Relaxed structures from a DFT study of Y on Rh's site at the coherent twin boundary on (111) in Rh (Fm-3m)

They can include metastable forms and reference structures, such as a clean host or a free molecule. Learned potentials proposed many of the starting structures, and made any amorphous part.

A guest at one site (Rh191Y), relaxed in r2SCAN:
192
Lattice="8.0634 -4.6554 0 0 9.3109 0 0 0 35.1183" pbc="T T T"
Rh 4.032 -2.328 -0.002
Rh 6.692 -2.279 -0.002
Y 0 0 -0.002
Rh 2.744 0 -0.002
Rh 5.376 0 -0.002
Rh 4.032 2.328 -0.002
Rh 6.692 2.279 -0.002
Rh 1.372 2.376 -0.002
Rh 0 4.655 -0.002
Rh 2.688 4.655 -0.002
Rh 5.32 4.655 -0.002
Rh 1.372 6.935 -0.002
Rh 5.389 -3.111 2.193
Rh 4.038 -0.78 2.208
Rh 6.72 -0.768 2.208
Rh 2.675 1.544 2.193
Rh 5.369 1.549 2.208
Rh 1.343 3.887 2.208
Rh 4.026 3.875 2.208
Rh 0 6.222 2.193
Rh 2.695 6.204 2.208
Rh 1.378 -0.796 2.265
Rh 0 1.591 2.265
Rh 6.685 3.86 2.265
Rh 6.718 -3.879 4.414
Rh 2.709 -1.564 4.441
Rh 5.383 -1.553 4.404
Rh 1.345 0.777 4.414
Rh 4.027 0.771 4.404
Rh 6.717 0.783 4.404
Rh 0 3.128 4.441
Rh 2.681 3.102 4.404
Rh 5.354 3.091 4.441
Rh 1.346 5.438 4.404
Rh 4.036 5.426 4.404
Rh 0 7.758 4.414
Rh 4.034 -2.329 6.594
Rh 6.719 -2.328 6.601
Rh 0 0 6.594
Rh 2.688 0.001 6.601
Rh 5.376 0 6.594
Rh 1.345 2.327 6.601
Rh 4.03 2.326 6.594
Rh 6.72 2.327 6.601
Rh 0 4.658 6.594
Rh 2.688 4.655 6.594
Rh 5.376 4.657 6.601
Rh 1.343 6.983 6.601
Rh 5.377 -3.104 8.791
Rh 1.344 -0.776 8.793
Rh 4.033 -0.777 8.794
Rh 6.719 -0.774 8.794
Rh 0 1.552 8.793
Rh 2.687 1.551 8.791
Rh 5.374 1.551 8.794
Rh 1.344 3.881 8.794
Rh 4.03 3.879 8.794
Rh 6.719 3.879 8.793
Rh 0 6.208 8.791
Rh 2.689 6.206 8.794
Rh 4.032 -2.328 10.989
Rh 6.72 -2.327 10.99
Rh 0 0 10.988
Rh 2.688 0 10.99
Rh 5.376 0 10.988
Rh 1.344 2.328 10.99
Rh 4.032 2.328 10.989
Rh 6.719 2.328 10.99
Rh 0 4.656 10.989
Rh 2.688 4.655 10.988
Rh 5.375 4.655 10.99
Rh 1.345 6.983 10.99
Rh 6.72 -3.88 13.173
Rh 2.688 -1.552 13.174
Rh 5.375 -1.552 13.173
Rh 1.344 0.776 13.173
Rh 4.032 0.776 13.173
Rh 6.72 0.776 13.173
Rh 0 3.104 13.174
Rh 2.688 3.104 13.173
Rh 5.376 3.104 13.174
Rh 1.344 5.431 13.173
Rh 4.031 5.431 13.173
Rh 0 7.759 13.173
Rh 5.376 -3.104 15.366
Rh 1.344 -0.776 15.365
Rh 4.032 -0.776 15.365
Rh 6.72 -0.776 15.365
Rh 0 1.552 15.365
Rh 2.688 1.552 15.366
Rh 5.375 1.552 15.365
Rh 1.344 3.88 15.365
Rh 4.032 3.879 15.365
Rh 6.719 3.879 15.365
Rh 0 6.207 15.366
Rh 2.688 6.207 15.365
Rh 4.032 -2.328 17.557
Rh 6.72 -2.328 17.557
Rh 0 0 17.557
Rh 2.688 0 17.557
Rh 5.376 0 17.557
Rh 1.344 2.328 17.557
Rh 4.032 2.328 17.557
Rh 6.72 2.328 17.557
Rh 0 4.655 17.557
Rh 2.688 4.655 17.557
Rh 5.376 4.655 17.557
Rh 1.344 6.983 17.557
Rh 6.719 -3.879 19.749
Rh 2.688 -1.552 19.748
Rh 5.375 -1.552 19.748
Rh 1.344 0.776 19.749
Rh 4.032 0.776 19.748
Rh 6.72 0.776 19.748
Rh 0 3.103 19.748
Rh 2.688 3.103 19.748
Rh 5.376 3.104 19.748
Rh 1.344 5.431 19.748
Rh 4.032 5.432 19.748
Rh 0 7.759 19.749
Rh 5.376 -3.104 21.94
Rh 1.344 -0.776 21.941
Rh 4.032 -0.776 21.941
Rh 6.72 -0.776 21.941
Rh 0 1.552 21.941
Rh 2.688 1.552 21.94
Rh 5.375 1.552 21.941
Rh 1.344 3.88 21.941
Rh 4.031 3.879 21.941
Rh 6.72 3.88 21.941
Rh 0 6.207 21.94
Rh 2.688 6.207 21.941
Rh 4.032 -2.328 24.124
Rh 6.719 -2.328 24.124
Rh 0 0 24.125
Rh 2.688 0 24.124
Rh 5.376 0 24.126
Rh 1.345 2.328 24.124
Rh 4.032 2.328 24.124
Rh 6.72 2.327 24.124
Rh 0 4.655 24.124
Rh 2.688 4.655 24.126
Rh 5.375 4.656 24.124
Rh 1.344 6.983 24.124
Rh 6.719 -3.879 26.32
Rh 2.687 -1.551 26.323
Rh 5.374 -1.551 26.32
Rh 1.344 0.776 26.32
Rh 4.033 0.777 26.32
Rh 6.719 0.774 26.32
Rh 0 3.103 26.323
Rh 2.689 3.104 26.32
Rh 5.377 3.104 26.323
Rh 1.344 5.43 26.32
Rh 4.03 5.432 26.32
Rh 0 7.759 26.32
Rh 4.03 -2.326 28.52
Rh 6.72 -2.327 28.513
Rh 0 0 28.519
Rh 2.688 -0.001 28.513
Rh 5.376 0 28.52
Rh 1.343 2.328 28.513
Rh 4.034 2.329 28.52
Rh 6.719 2.328 28.513
Rh 0 4.653 28.52
Rh 2.688 4.655 28.52
Rh 5.376 4.654 28.513
Rh 1.345 6.984 28.513
Rh 5.354 -3.091 30.673
Rh 1.345 -0.777 30.699
Rh 4.027 -0.771 30.71
Rh 6.717 -0.783 30.71
Rh 0 1.553 30.699
Rh 2.709 1.564 30.673
Rh 5.383 1.553 30.71
Rh 1.346 3.873 30.71
Rh 4.036 3.885 30.71
Rh 6.718 3.879 30.699
Rh 0 6.183 30.673
Rh 2.681 6.209 30.71
Rh 6.685 -3.86 32.849
Rh 1.378 0.796 32.849
Rh 0 7.72 32.849
Rh 2.675 -1.544 32.921
Rh 5.369 -1.549 32.905
Rh 4.038 0.78 32.905
Rh 6.72 0.768 32.905
Rh 0 3.088 32.921
Rh 2.695 3.107 32.905
Rh 5.389 3.111 32.921
Rh 1.343 5.424 32.905
Rh 4.026 5.436 32.905
